Relaxed surfaces of Ti4Cu2O (Fd-3m)

Miller indices refer to the conventional cell with roughly a = 11.4 Å. A slab's termination, or an adsorbate's site, needn't be the most stable one. Unless it was free, the lattice is the bulk crystal's, which may come from another functional.

A (111) slab (16 Cu, 8 O and 32 Ti atoms, net moment 13.2 μB), relaxed in RPBE with the first 21 atoms held:
56
Lattice="8.1748 0 0 -4.0874 7.0796 0 0 0 26.4841" pbc="T T F"
Ti 0 0 11.065
Ti 4.087 0 11.065
Ti -2.044 3.54 11.065
O 2.044 3.54 11.065
Cu 6.131 1.18 11.91
Ti 0.559 2.682 12.356
Ti 3.529 2.682 12.356
Ti 2.044 5.254 12.356
Cu 2.044 0.403 12.459
Cu -0.673 5.108 12.459
Cu 4.76 5.108 12.459
Ti 4.646 0.323 14.025
Ti 7.616 0.323 14.025
Ti 6.131 2.895 14.025
O 0 2.36 14.403
O 4.087 2.36 14.403
Ti -2.044 5.9 14.403
O 2.044 5.9 14.403
Ti 2.044 1.825 14.781
Ti 0.559 4.397 14.781
Ti 3.529 4.397 14.781
Ti 6.131 1.18 7.52
Ti 0.571 2.69 7.551
Ti 3.516 2.69 7.551
Ti 2.044 5.24 7.551
O 2.044 1.17 7.668
O -0.009 4.725 7.668
O 4.096 4.725 7.668
Ti -2.044 4.213 8.099
Ti -3.505 6.743 8.099
Ti -0.583 6.743 8.099
Cu -0.733 1.937 9.623
Cu 4.82 1.937 9.623
Cu 2.044 6.746 9.623
Ti 2.044 1.815 9.798
Ti 0.55 4.402 9.798
Ti 3.537 4.402 9.798
Cu -2.044 5.9 10.199
Cu -2.044 4.295 16.307
Cu -3.433 6.702 16.307
Cu -0.654 6.702 16.307
Ti -0.545 2.045 16.476
Ti 4.632 2.045 16.476
Ti 2.044 6.529 16.476
Cu 2.044 3.54 16.876
O 6.131 1.18 17.75
Ti 2.044 1.113 17.76
Ti -0.058 4.753 17.76
Ti 4.145 4.753 17.76
Ti 4.601 0.296 18.923
Ti 7.662 0.296 18.923
Ti 6.131 2.947 18.923
Cu -2.044 5.9 19.094
Cu 0.734 2.784 19.202
Cu 3.354 2.784 19.202
Cu 2.044 5.052 19.202

A (111) slab with H added as an adsorbate (16 Cu, 1 H, 8 O and 32 Ti atoms, net moment 14.4 μB), relaxed in RPBE with the first 39 atoms held:
57
Lattice="8.1748 0 0 -4.0874 7.0796 0 0 0 26.4841" pbc="T T F"
Cu 0.734 2.784 6.032
Cu 3.354 2.784 6.032
Cu 2.044 5.052 6.032
Cu -2.044 5.9 6.14
Ti 4.601 0.296 6.311
Ti 7.662 0.296 6.311
Ti 6.131 2.947 6.311
Ti 2.044 1.113 7.475
O 6.131 1.18 7.484
Ti -0.058 4.753 7.475
Ti 4.145 4.753 7.475
Cu 2.044 3.54 8.358
Ti -0.545 2.045 8.758
Ti 4.632 2.045 8.758
Ti 2.044 6.529 8.758
Cu -2.044 4.295 8.927
Cu -3.433 6.702 8.927
Cu -0.654 6.702 8.927
Ti 2.044 1.825 10.453
Ti 0.559 4.397 10.453
Ti 3.529 4.397 10.453
O 0 2.36 10.831
O 4.087 2.36 10.831
Ti -2.044 5.9 10.831
O 2.044 5.9 10.831
Ti 4.646 0.323 11.209
Ti 7.616 0.323 11.209
Ti 6.131 2.895 11.209
Cu 2.044 0.403 12.775
Cu -0.673 5.108 12.775
Cu 4.76 5.108 12.775
Ti 0.559 2.682 12.878
Ti 3.529 2.682 12.878
Ti 2.044 5.254 12.878
Cu 6.131 1.18 13.324
Ti 0 0 14.169
Ti 4.087 0 14.169
Ti -2.044 3.54 14.169
O 2.044 3.54 14.169
Cu -2.044 5.9 15.025
Ti 2.044 1.821 15.437
Ti 0.555 4.399 15.438
Ti 3.532 4.399 15.438
Cu -0.726 1.941 15.616
Cu 4.813 1.941 15.616
Cu 2.044 6.739 15.616
Ti -2.044 4.204 17.116
Ti -3.513 6.747 17.116
Ti -0.575 6.747 17.116
O 2.044 1.15 17.536
O -0.024 4.733 17.537
O 4.112 4.733 17.537
Ti 6.131 1.18 17.712
Ti 0.587 2.697 17.72
Ti 3.501 2.698 17.72
Ti 2.044 5.224 17.72
H 2.043 3.542 18.834

A (111) slab with H added as an adsorbate (16 Cu, 1 H, 8 O and 32 Ti atoms, net moment 13.8 μB), relaxed in RPBE with the first 38 atoms held:
57
Lattice="8.1748 0 0 -4.0874 7.0796 0 0 0 26.4841" pbc="T T F"
Ti 6.131 1.18 6.27
Ti 0.571 2.69 6.301
Ti 3.516 2.69 6.301
Ti 2.044 5.24 6.301
O 2.044 1.17 6.418
O -0.009 4.725 6.418
O 4.096 4.725 6.418
Ti -2.044 4.213 6.849
Ti -3.505 6.743 6.849
Ti -0.583 6.743 6.849
Cu -0.733 1.937 8.373
Cu 4.82 1.937 8.373
Cu 2.044 6.746 8.373
Ti 2.044 1.815 8.548
Ti 0.55 4.402 8.548
Ti 3.537 4.402 8.548
Cu -2.044 5.9 8.949
Ti 0 0 9.815
Ti 4.087 0 9.815
Ti -2.044 3.54 9.815
O 2.044 3.54 9.815
Cu 6.131 1.18 10.66
Ti 0.559 2.682 11.106
Ti 3.529 2.682 11.106
Ti 2.044 5.254 11.106
Cu 2.044 0.403 11.209
Cu -0.673 5.108 11.209
Cu 4.76 5.108 11.209
Ti 4.646 0.323 12.775
Ti 7.616 0.323 12.775
Ti 6.131 2.895 12.775
O 0 2.36 13.153
O 4.087 2.36 13.153
Ti -2.044 5.9 13.153
O 2.044 5.9 13.153
Ti 2.044 1.825 13.531
Ti 0.559 4.397 13.531
Ti 3.529 4.397 13.531
Cu -2.044 4.308 15.101
Cu -3.422 6.695 15.101
Cu -0.666 6.695 15.101
Ti -0.537 2.05 15.213
Ti 4.625 2.05 15.213
Ti 2.044 6.52 15.213
Cu 2.044 3.54 15.583
O 6.131 1.18 16.409
Ti 2.044 1.191 16.5
Ti 0.01 4.714 16.5
Ti 4.078 4.714 16.5
Cu -2.044 5.9 17.461
Ti 4.659 0.33 17.687
Ti 7.604 0.33 17.687
Ti 6.131 2.88 17.687
Cu 0.746 2.79 17.997
Cu 3.342 2.79 17.997
Cu 2.044 5.038 17.997
H 6.131 1.18 18.818

A (111) slab with H added as an adsorbate (16 Cu, 1 H, 8 O and 32 Ti atoms, net moment 14.4 μB), relaxed in RPBE with the first 39 atoms held:
57
Lattice="8.1748 0 0 -4.0874 7.0796 0 0 0 26.4841" pbc="T T F"
Cu 0.734 2.784 6.032
Cu 3.354 2.784 6.032
Cu 2.044 5.052 6.032
Cu -2.044 5.9 6.14
Ti 4.601 0.296 6.311
Ti 7.662 0.296 6.311
Ti 6.131 2.947 6.311
Ti 2.044 1.113 7.475
O 6.131 1.18 7.484
Ti -0.058 4.753 7.475
Ti 4.145 4.753 7.475
Cu 2.044 3.54 8.358
Ti -0.545 2.045 8.758
Ti 4.632 2.045 8.758
Ti 2.044 6.529 8.758
Cu -2.044 4.295 8.927
Cu -3.433 6.702 8.927
Cu -0.654 6.702 8.927
Ti 2.044 1.825 10.453
Ti 0.559 4.397 10.453
Ti 3.529 4.397 10.453
O 0 2.36 10.831
O 4.087 2.36 10.831
Ti -2.044 5.9 10.831
O 2.044 5.9 10.831
Ti 4.646 0.323 11.209
Ti 7.616 0.323 11.209
Ti 6.131 2.895 11.209
Cu 2.044 0.403 12.775
Cu -0.673 5.108 12.775
Cu 4.76 5.108 12.775
Ti 0.559 2.682 12.878
Ti 3.529 2.682 12.878
Ti 2.044 5.254 12.878
Cu 6.131 1.18 13.324
Ti 0 0 14.169
Ti 4.087 0 14.169
Ti -2.044 3.54 14.169
O 2.044 3.54 14.169
Cu -2.043 5.899 15.034
Ti 2.044 1.82 15.424
Ti 0.555 4.4 15.423
Ti 3.533 4.4 15.424
Cu -0.74 1.932 15.62
Cu 4.829 1.932 15.621
Cu 2.044 6.754 15.62
Ti -2.044 4.23 17.151
Ti -3.489 6.734 17.15
Ti -0.598 6.734 17.151
O 2.044 1.242 17.521
O 0.052 4.689 17.523
O 4.034 4.688 17.521
Ti 6.131 1.18 17.74
Ti 0.563 2.685 17.681
Ti 3.525 2.685 17.682
Ti 2.043 5.25 17.681
H -2.044 5.9 18.172

A (111) slab with OH added as an adsorbate (16 Cu, 1 H, 9 O and 32 Ti atoms, net moment 13.7 μB), relaxed in RPBE with the first 39 atoms held:
58
Lattice="8.1748 0 0 -4.0874 7.0796 0 0 0 26.4841" pbc="T T F"
Cu 0.734 2.784 6.032
Cu 3.354 2.784 6.032
Cu 2.044 5.052 6.032
Cu -2.044 5.9 6.14
Ti 4.601 0.296 6.311
Ti 7.662 0.296 6.311
Ti 6.131 2.947 6.311
Ti 2.044 1.113 7.475
O 6.131 1.18 7.484
Ti -0.058 4.753 7.475
Ti 4.145 4.753 7.475
Cu 2.044 3.54 8.358
Ti -0.545 2.045 8.758
Ti 4.632 2.045 8.758
Ti 2.044 6.529 8.758
Cu -2.044 4.295 8.927
Cu -3.433 6.702 8.927
Cu -0.654 6.702 8.927
Ti 2.044 1.825 10.453
Ti 0.559 4.397 10.453
Ti 3.529 4.397 10.453
O 0 2.36 10.831
O 4.087 2.36 10.831
Ti -2.044 5.9 10.831
O 2.044 5.9 10.831
Ti 4.646 0.323 11.209
Ti 7.616 0.323 11.209
Ti 6.131 2.895 11.209
Cu 2.044 0.403 12.775
Cu -0.673 5.108 12.775
Cu 4.76 5.108 12.775
Ti 0.559 2.682 12.878
Ti 3.529 2.682 12.878
Ti 2.044 5.254 12.878
Cu 6.131 1.18 13.324
Ti 0 0 14.169
Ti 4.087 0 14.169
Ti -2.044 3.54 14.169
O 2.044 3.54 14.169
Cu -2.044 5.9 15.021
Ti 2.044 1.822 15.446
Ti 0.556 4.399 15.446
Ti 3.531 4.399 15.446
Cu -0.725 1.941 15.607
Cu 4.812 1.941 15.607
Cu 2.044 6.737 15.607
Ti -2.044 4.199 17.11
Ti -3.516 6.75 17.11
Ti -0.571 6.75 17.11
O 2.044 1.133 17.529
O -0.041 4.743 17.529
O 4.128 4.743 17.529
Ti 6.131 1.18 17.699
Ti 0.554 2.68 17.735
Ti 3.534 2.68 17.735
Ti 2.044 5.26 17.735
O 2.044 3.54 19.074
H 2.044 3.54 20.045

A (111) slab with OH added as an adsorbate (16 Cu, 1 H, 9 O and 32 Ti atoms, net moment 12.6 μB), relaxed in RPBE with the first 38 atoms held:
58
Lattice="8.1748 0 0 -4.0874 7.0796 0 0 0 26.4841" pbc="T T F"
Ti 6.131 1.18 6.27
Ti 0.571 2.69 6.301
Ti 3.516 2.69 6.301
Ti 2.044 5.24 6.301
O 2.044 1.17 6.418
O -0.009 4.725 6.418
O 4.096 4.725 6.418
Ti -2.044 4.213 6.849
Ti -3.505 6.743 6.849
Ti -0.583 6.743 6.849
Cu -0.733 1.937 8.373
Cu 4.82 1.937 8.373
Cu 2.044 6.746 8.373
Ti 2.044 1.815 8.548
Ti 0.55 4.402 8.548
Ti 3.537 4.402 8.548
Cu -2.044 5.9 8.949
Ti 0 0 9.815
Ti 4.087 0 9.815
Ti -2.044 3.54 9.815
O 2.044 3.54 9.815
Cu 6.131 1.18 10.66
Ti 0.559 2.682 11.106
Ti 3.529 2.682 11.106
Ti 2.044 5.254 11.106
Cu 2.044 0.403 11.209
Cu -0.673 5.108 11.209
Cu 4.76 5.108 11.209
Ti 4.646 0.323 12.775
Ti 7.616 0.323 12.775
Ti 6.131 2.895 12.775
O 0 2.36 13.153
O 4.087 2.36 13.153
Ti -2.044 5.9 13.153
O 2.044 5.9 13.153
Ti 2.044 1.825 13.531
Ti 0.559 4.397 13.531
Ti 3.529 4.397 13.531
Cu -2.044 4.292 15.061
Cu -3.436 6.703 15.061
Cu -0.652 6.703 15.061
Ti -0.535 2.051 15.231
Ti 4.623 2.051 15.231
Ti 2.044 6.518 15.231
Cu 2.044 3.54 15.605
Ti 2.044 1.111 16.507
O 6.131 1.18 16.461
Ti -0.06 4.754 16.507
Ti 4.147 4.754 16.507
Ti 4.612 0.303 17.695
Ti 7.65 0.303 17.695
Ti 6.131 2.934 17.696
Cu -2.044 5.9 17.784
Cu 0.764 2.801 17.906
Cu 3.323 2.801 17.906
Cu 2.044 5.018 17.905
O 6.131 1.179 18.993
H 6.13 1.181 19.962

A (111) slab (16 Cu, 8 O and 32 Ti atoms, net moment 19.4 μB), relaxed in r2SCAN with the first 28 atoms held:
56
Lattice="8.0541 0 0 -4.0271 6.9751 0 0 0 26.321" pbc="T T F"
Ti 6.041 1.163 6.294
Ti 0.549 2.642 6.275
Ti 3.478 2.642 6.275
Ti 2.014 5.178 6.275
O 2.014 1.159 6.45
O -0.003 4.652 6.45
O 4.03 4.652 6.45
Ti -2.014 4.157 6.854
Ti -3.447 6.64 6.854
Ti -0.58 6.64 6.854
Cu -0.724 1.907 8.361
Cu 4.751 1.907 8.361
Cu 2.014 6.649 8.361
Ti 2.014 1.79 8.525
Ti 0.544 4.336 8.525
Ti 3.484 4.336 8.525
Cu -2.014 5.813 8.937
Ti 0 0 9.771
Ti 4.027 0 9.771
Ti -2.014 3.488 9.771
O 2.014 3.488 9.771
Cu 6.041 1.163 10.604
Ti 0.537 2.635 11.032
Ti 3.49 2.635 11.032
Ti 2.014 5.192 11.032
Cu 2.014 0.397 11.145
Cu -0.663 5.033 11.145
Cu 4.69 5.033 11.145
Ti 4.564 0.31 12.676
Ti 7.517 0.31 12.676
Ti 6.041 2.867 12.676
Ti -2.014 5.813 13.05
O 0.001 2.326 13.059
O 4.026 2.326 13.059
O 2.014 5.811 13.059
Ti 2.014 1.765 13.451
Ti 0.522 4.349 13.451
Ti 3.505 4.349 13.451
Cu -2.014 4.242 14.974
Cu -3.374 6.598 14.974
Cu -0.653 6.598 14.974
Ti -0.527 2.021 15.098
Ti 4.554 2.021 15.098
Ti 2.014 6.422 15.098
Cu 2.014 3.488 15.43
O 6.041 1.163 16.34
Ti 2.014 1.194 16.37
Ti 0.027 4.634 16.37
Ti 4 4.634 16.37
Cu -2.014 5.813 17.102
Ti 4.527 0.289 17.505
Ti 7.554 0.289 17.505
Ti 6.041 2.91 17.505
Cu 0.747 2.756 17.822
Cu 3.28 2.756 17.822
Cu 2.014 4.95 17.822

A (111) slab (16 Cu, 8 O and 32 Ti atoms, net moment 19.4 μB), relaxed in r2SCAN with the first 28 atoms held:
56
Lattice="8.0541 0 0 -4.0271 6.9751 0 0 0 26.321" pbc="T T F"
Cu 0.747 2.756 6.001
Cu 3.28 2.756 6.001
Cu 2.014 4.95 6.001
Ti 4.527 0.288 6.316
Ti 7.554 0.288 6.316
Ti 6.041 2.911 6.316
Cu -2.014 5.813 6.717
Ti 2.014 1.194 7.453
O 6.041 1.163 7.481
Ti 0.027 4.634 7.453
Ti 4 4.634 7.453
Cu 2.014 3.488 8.389
Ti -0.527 2.021 8.723
Ti 4.554 2.021 8.723
Ti 2.014 6.421 8.723
Cu -2.014 4.241 8.845
Cu -3.375 6.598 8.845
Cu -0.652 6.598 8.845
Ti 2.014 1.783 10.378
Ti 0.537 4.34 10.378
Ti 3.49 4.34 10.378
O 0 2.325 10.762
O 4.027 2.325 10.762
Ti -2.014 5.813 10.762
O 2.014 5.813 10.762
Ti 4.564 0.31 11.145
Ti 7.517 0.31 11.145
Ti 6.041 2.867 11.145
Cu 2.014 0.402 12.674
Cu -0.659 5.03 12.674
Cu 4.686 5.03 12.674
Ti 0.535 2.634 12.791
Ti 3.492 2.634 12.791
Ti 2.014 5.195 12.791
Cu 6.041 1.163 13.209
O 2.014 3.488 14.048
Ti 4.031 0.002 14.056
Ti 8.05 0.002 14.056
Ti 6.041 3.483 14.056
Cu -2.014 5.813 14.882
Ti 2.014 1.791 15.298
Ti 0.544 4.336 15.298
Ti 3.483 4.336 15.298
Cu -0.724 1.907 15.465
Cu 4.751 1.907 15.465
Cu 2.014 6.648 15.465
Ti -2.014 4.156 16.967
Ti -3.448 6.641 16.967
Ti -0.579 6.641 16.967
O 2.014 1.159 17.371
O -0.003 4.652 17.371
O 4.03 4.652 17.371
Ti 6.041 1.163 17.533
Ti 0.549 2.642 17.551
Ti 3.478 2.642 17.551
Ti 2.014 5.179 17.551

A (111) slab with H added as an adsorbate (16 Cu, 1 H, 8 O and 32 Ti atoms, net moment 20.2 μB), relaxed in r2SCAN with the first 28 atoms held:
57
Lattice="8.0541 0 0 -4.0271 6.9751 0 0 0 26.321" pbc="T T F"
Cu 0.747 2.756 6.001
Cu 3.28 2.756 6.001
Cu 2.014 4.95 6.001
Ti 4.527 0.288 6.316
Ti 7.554 0.288 6.316
Ti 6.041 2.911 6.316
Cu -2.014 5.813 6.717
Ti 2.014 1.194 7.453
O 6.041 1.163 7.481
Ti 0.027 4.634 7.453
Ti 4 4.634 7.453
Cu 2.014 3.488 8.389
Ti -0.527 2.021 8.723
Ti 4.554 2.021 8.723
Ti 2.014 6.421 8.723
Cu -2.014 4.241 8.845
Cu -3.375 6.598 8.845
Cu -0.652 6.598 8.845
Ti 2.014 1.783 10.378
Ti 0.537 4.34 10.378
Ti 3.49 4.34 10.378
O 0 2.325 10.762
O 4.027 2.325 10.762
Ti -2.014 5.813 10.762
O 2.014 5.813 10.762
Ti 4.564 0.31 11.145
Ti 7.517 0.31 11.145
Ti 6.041 2.867 11.145
Cu 2.014 0.402 12.677
Cu -0.659 5.03 12.677
Cu 4.686 5.03 12.677
Ti 0.535 2.634 12.789
Ti 3.492 2.634 12.789
Ti 2.014 5.195 12.789
Cu 6.041 1.163 13.21
O 2.014 3.487 14.047
Ti 4.034 0.004 14.059
Ti 8.047 0.004 14.059
Ti 6.041 3.479 14.059
Cu -2.014 5.813 14.869
Ti 2.014 1.795 15.3
Ti 0.548 4.334 15.3
Ti 3.479 4.334 15.3
Cu -0.722 1.908 15.473
Cu 4.749 1.908 15.473
Cu 2.014 6.646 15.473
Ti -2.014 4.152 16.955
Ti -3.452 6.643 16.955
Ti -0.575 6.643 16.955
O 2.014 1.15 17.349
O -0.011 4.657 17.349
O 4.038 4.657 17.349
Ti 6.041 1.162 17.536
Ti 0.561 2.649 17.584
Ti 3.467 2.649 17.584
Ti 2.014 5.165 17.585
H 2.014 3.486 18.677

A (111) slab with H added as an adsorbate (16 Cu, 1 H, 8 O and 32 Ti atoms, net moment 18.8 μB), relaxed in r2SCAN with the first 28 atoms held:
57
Lattice="8.0541 0 0 -4.0271 6.9751 0 0 0 26.321" pbc="T T F"
Ti 6.041 1.163 6.294
Ti 0.549 2.642 6.275
Ti 3.478 2.642 6.275
Ti 2.014 5.178 6.275
O 2.014 1.159 6.45
O -0.003 4.652 6.45
O 4.03 4.652 6.45
Ti -2.014 4.157 6.854
Ti -3.447 6.64 6.854
Ti -0.58 6.64 6.854
Cu -0.724 1.907 8.361
Cu 4.751 1.907 8.361
Cu 2.014 6.649 8.361
Ti 2.014 1.79 8.525
Ti 0.544 4.336 8.525
Ti 3.484 4.336 8.525
Cu -2.014 5.813 8.937
Ti 0 0 9.771
Ti 4.027 0 9.771
Ti -2.014 3.488 9.771
O 2.014 3.488 9.771
Cu 6.041 1.163 10.604
Ti 0.537 2.635 11.032
Ti 3.49 2.635 11.032
Ti 2.014 5.192 11.032
Cu 2.014 0.397 11.145
Cu -0.663 5.033 11.145
Cu 4.69 5.033 11.145
Ti 4.563 0.31 12.676
Ti 7.518 0.31 12.676
Ti 6.041 2.868 12.676
O 0.002 2.326 13.058
O 4.025 2.326 13.058
Ti -2.014 5.813 13.051
O 2.014 5.81 13.058
Ti 2.014 1.763 13.45
Ti 0.52 4.35 13.45
Ti 3.507 4.35 13.45
Cu -2.014 4.242 14.978
Cu -3.374 6.598 14.978
Cu -0.653 6.598 14.978
Ti -0.52 2.025 15.096
Ti 4.547 2.025 15.096
Ti 2.014 6.413 15.096
Cu 2.014 3.488 15.432
O 6.041 1.163 16.266
Ti 2.014 1.19 16.361
Ti 0.024 4.636 16.361
Ti 4.003 4.636 16.361
Cu -2.014 5.813 17.105
Ti 4.577 0.317 17.534
Ti 7.504 0.317 17.534
Ti 6.041 2.853 17.534
Cu 0.753 2.76 17.801
Cu 3.274 2.76 17.801
Cu 2.014 4.943 17.801
H 6.041 1.163 18.654

A (111) slab with H added as an adsorbate (16 Cu, 1 H, 8 O and 32 Ti atoms, net moment 22.7 μB), relaxed in r2SCAN with the first 28 atoms held:
57
Lattice="8.0541 0 0 -4.0271 6.9751 0 0 0 26.321" pbc="T T F"
Cu 0.747 2.756 6.001
Cu 3.28 2.756 6.001
Cu 2.014 4.95 6.001
Ti 4.527 0.288 6.316
Ti 7.554 0.288 6.316
Ti 6.041 2.911 6.316
Cu -2.014 5.813 6.717
Ti 2.014 1.194 7.453
O 6.041 1.163 7.481
Ti 0.027 4.634 7.453
Ti 4 4.634 7.453
Cu 2.014 3.488 8.389
Ti -0.527 2.021 8.723
Ti 4.554 2.021 8.723
Ti 2.014 6.421 8.723
Cu -2.014 4.241 8.845
Cu -3.375 6.598 8.845
Cu -0.652 6.598 8.845
Ti 2.014 1.783 10.378
Ti 0.537 4.34 10.378
Ti 3.49 4.34 10.378
O 0 2.325 10.762
O 4.027 2.325 10.762
Ti -2.014 5.813 10.762
O 2.014 5.813 10.762
Ti 4.564 0.31 11.145
Ti 7.517 0.31 11.145
Ti 6.041 2.867 11.145
Cu 2.014 0.398 12.681
Cu -0.662 5.032 12.681
Cu 4.689 5.032 12.681
Ti 0.532 2.632 12.79
Ti 3.495 2.632 12.79
Ti 2.014 5.198 12.79
Cu 6.041 1.163 13.204
O 2.014 3.488 14.042
Ti 4.032 0.003 14.081
Ti 8.049 0.003 14.081
Ti 6.041 3.482 14.081
Cu -2.014 5.813 14.91
Ti 2.014 1.799 15.29
Ti 0.551 4.332 15.29
Ti 3.476 4.332 15.29
Cu -0.73 1.903 15.496
Cu 4.757 1.903 15.496
Cu 2.014 6.656 15.496
Ti -2.014 4.134 16.975
Ti -3.467 6.652 16.975
Ti -0.56 6.652 16.975
O 2.014 1.232 17.33
O 0.06 4.616 17.33
O 3.967 4.616 17.33
Ti 6.041 1.163 17.582
Ti 0.558 2.647 17.555
Ti 3.469 2.647 17.555
Ti 2.014 5.169 17.555
H -2.014 5.813 17.971

A (111) slab with S added as an adsorbate (16 Cu, 8 O, 1 S and 32 Ti atoms, net moment 18 μB), relaxed in r2SCAN with the first 28 atoms held:
57
Lattice="8.0541 0 0 -4.0271 6.9751 0 0 0 26.321" pbc="T T F"
Cu 0.747 2.756 6.001
Cu 3.28 2.756 6.001
Cu 2.014 4.95 6.001
Ti 4.527 0.288 6.316
Ti 7.554 0.288 6.316
Ti 6.041 2.911 6.316
Cu -2.014 5.813 6.717
Ti 2.014 1.194 7.453
O 6.041 1.163 7.481
Ti 0.027 4.634 7.453
Ti 4 4.634 7.453
Cu 2.014 3.488 8.389
Ti -0.527 2.021 8.723
Ti 4.554 2.021 8.723
Ti 2.014 6.421 8.723
Cu -2.014 4.241 8.845
Cu -3.375 6.598 8.845
Cu -0.652 6.598 8.845
Ti 2.014 1.783 10.378
Ti 0.537 4.34 10.378
Ti 3.49 4.34 10.378
O 0 2.325 10.762
O 4.027 2.325 10.762
Ti -2.014 5.813 10.762
O 2.014 5.813 10.762
Ti 4.564 0.31 11.145
Ti 7.517 0.31 11.145
Ti 6.041 2.867 11.145
Cu 2.014 0.405 12.674
Cu -0.658 5.033 12.676
Cu 4.685 5.032 12.676
Ti 0.535 2.633 12.791
Ti 3.492 2.633 12.792
Ti 2.013 5.196 12.788
Cu 6.041 1.157 13.206
Ti 6.04 3.477 14.044
Ti 0.006 0.012 14.055
Ti 4.021 0.012 14.055
O 2.013 3.488 14.053
Cu -2.014 5.817 14.878
Ti 0.538 4.325 15.292
Ti 3.489 4.325 15.292
Ti 2.013 1.814 15.351
Cu 2.014 6.61 15.405
Cu -0.721 1.91 15.475
Cu 4.748 1.911 15.476
Ti -2.014 4.186 16.961
Ti -3.459 6.656 16.966
Ti -0.569 6.657 16.966
O 0.018 4.67 17.332
O 4.008 4.669 17.332
O 2.012 1.181 17.412
Ti 6.04 0.983 17.483
Ti 2.013 5.132 17.528
Ti 0.495 2.637 17.633
Ti 3.529 2.637 17.632
S 6.041 2.783 18.939

A (110) slab (24 Cu, 12 O and 48 Ti atoms, net moment 28.1 μB), relaxed in r2SCAN with the first 28 atoms held:
84
Lattice="8.0541 0 0 0 11.3902 0 0 0 25.4302" pbc="T T F"
Cu 2.014 5.227 11.377
Cu 6.041 6.164 11.377
Ti 4.564 1.424 11.502
Ti 7.517 1.424 11.502
Ti 0.537 9.966 11.502
Ti 3.49 9.966 11.502
Ti 2.014 2.848 12.04
O 6.041 2.848 12.04
O 2.014 8.543 12.04
Ti 6.041 8.543 12.04
Ti 4.564 4.271 12.577
Ti 7.517 4.271 12.577
Ti 0.537 7.119 12.577
Ti 3.49 7.119 12.577
Cu 2.014 0.469 12.702
Cu 6.041 10.922 12.702
Ti 0 0 14.053
Ti 4.027 0 14.053
Ti 6.041 2.184 14.053
Cu 0.663 2.379 14.053
Cu 3.364 2.379 14.053
Ti 2.014 5.031 14.053
O 0 5.695 14.053
O 4.027 5.695 14.053
Ti 6.041 6.359 14.053
Cu 4.69 9.011 14.053
Cu 7.392 9.011 14.053
Ti 2.014 9.206 14.053
Cu 2.014 0.411 7.511
Cu 6.041 10.98 7.511
Ti 4.54 4.27 7.673
Ti 7.541 4.27 7.673
Ti 0.513 7.12 7.673
Ti 3.514 7.12 7.673
Ti 2.014 2.826 7.847
Ti 6.041 8.564 7.847
O 6.041 2.838 7.975
O 2.014 8.552 7.975
Ti 4.561 1.473 8.591
Ti 7.52 1.473 8.591
Cu 2.014 5.181 8.571
Cu 6.041 6.209 8.571
Ti 0.534 9.917 8.591
Ti 3.493 9.917 8.591
O 0 0 10.022
O 4.027 0 10.022
Ti 2.014 0.632 10.001
Cu 0.727 3.299 9.98
Cu 3.3 3.299 9.98
Ti 0 5.695 10.007
Ti 4.027 5.695 10.007
Cu 4.755 8.092 9.98
Cu 7.327 8.092 9.98
Ti 6.041 10.759 10.001
Ti 6.041 3.5 10.052
Ti 2.014 7.89 10.052
Cu 2.014 0.464 15.363
Cu 6.041 10.927 15.363
Ti 4.534 4.277 15.55
Ti 7.547 4.277 15.55
Ti 0.507 7.114 15.55
Ti 3.52 7.114 15.55
O 6.041 2.864 16.031
O 2.014 8.526 16.031
Ti 2.014 2.81 16.116
Ti 6.041 8.58 16.116
Ti 4.563 1.438 16.624
Ti 7.518 1.438 16.624
Ti 0.536 9.952 16.624
Ti 3.491 9.952 16.624
Cu 2.014 5.259 16.723
Cu 6.041 6.131 16.723
O 0 0 17.915
O 4.027 0 17.915
Ti 2.014 0.577 17.967
Ti 6.041 3.549 17.964
Ti 2.014 7.842 17.964
Ti 6.041 10.814 17.967
Cu 0.753 3.286 18.104
Cu 3.274 3.286 18.104
Ti 0 5.695 18.086
Ti 4.027 5.695 18.086
Cu 4.78 8.104 18.104
Cu 7.301 8.104 18.104
